Relaxed crystal structures

TiVSe2I2 (Imm2), relaxed in r2SCAN+rVV10:
{"group": "Imm2", "cell": {"a": 7.599, "b": 7.669, "c": 10.868}, "sites": [["Ti", "4d", 0, 0.2062, 0], ["V", "4c", 0.2116, 0, 0.2152], ["Se", "4c", 0.2484, 0, 0.9802], ["Se", "4d", 0, 0.25, 0.2248], ["I", "4c", 0.2501, 0, 0.4758], ["I", "4d", 0, 0.2572, 0.7295]]}

MnSbSe2I (C2/m), relaxed in r2SCAN+rVV10:
{"group": "C2/m", "cell": {"a": 13.306, "b": 4.029, "c": 10.083, "beta": 88.35}, "sites": [["Mn", "2a", 0, 0, 0], ["Mn", "2c", 0, 0, 0.5], ["Sb", "4i", 0.2061, 0.5, 0.1846], ["Se", "4i", 0.1373, 0.5, 0.9448], ["Se", "4i", 0.0721, 0, 0.2416], ["I", "4i", 0.1356, 0.5, 0.5747]]}

Cs3FeSe2I2 (Immm), relaxed in r2SCAN+rVV10:
{"group": "Immm", "cell": {"a": 7.499, "b": 32.983, "c": 5.628}, "sites": [["Fe", "4i", 0, 0, 0.2485], ["Se", "4e", 0.2525, 0, 0], ["Se", "4h", 0, 0.0573, 0.5], ["Cs", "4g", 0, 0.1232, 0], ["I", "4h", 0, 0.2024, 0.5], ["Cs", "4g", 0, 0.2821, 0], ["I", "4h", 0, 0.361, 0.5], ["Cs", "4g", 0, 0.439, 0]]}

Li3FeSe2I2 (P-4m2), relaxed in r2SCAN+rVV10:
{"group": "P-4m2", "cell": {"a": 4.115, "c": 12.479}, "sites": [["Fe", "1a", 0, 0, 0], ["Se", "2g", 0, 0.5, 0.1], ["Li", "2f", 0.5, 0.5, 0.22], ["I", "2g", 0, 0.5, 0.6403], ["Li", "1d", 0, 0, 0.5]]}

Rb3FeSe2I2 (I-4m2), relaxed in r2SCAN+rVV10:
{"group": "I-4m2", "cell": {"a": 4.137, "c": 31.137}, "sites": [["Fe", "2c", 0, 0.5, 0.25], ["Rb", "2a", 0, 0, 0], ["Rb", "4e", 0, 0, 0.1442], ["Se", "4e", 0, 0, 0.2899], ["I", "4e", 0, 0, 0.4279]]}

Li3FeSe2I2 (Pmc21), relaxed in r2SCAN+rVV10:
{"group": "Pmc2_1", "cell": {"a": 4.112, "b": 15.299, "c": 6.759}, "sites": [["Fe", "2a", 0, 0.0751, 0], ["Se", "2a", 0, 0.0651, 0.3512], ["Se", "2b", 0.5, 0.1446, 0.8994], ["Li", "2b", 0.5, 0.1361, 0.5157], ["Li", "2b", 0.5, 0.3072, 0.0043], ["Li", "2a", 0, 0.4127, 0.5066], ["I", "2b", 0.5, 0.3071, 0.4062], ["I", "2a", 0, 0.4142, 0.9074]]}

Li3FeSe2I2 (P-4m2), relaxed in HSE06:
{"group": "P-4m2", "cell": {"a": 4.142, "c": 12.621}, "sites": [["Fe", "1a", 0, 0, 0], ["Se", "2g", 0, 0.5, 0.101], ["Li", "2f", 0.5, 0.5, 0.2211], ["I", "2g", 0, 0.5, 0.6396], ["Li", "1d", 0, 0, 0.5]]}
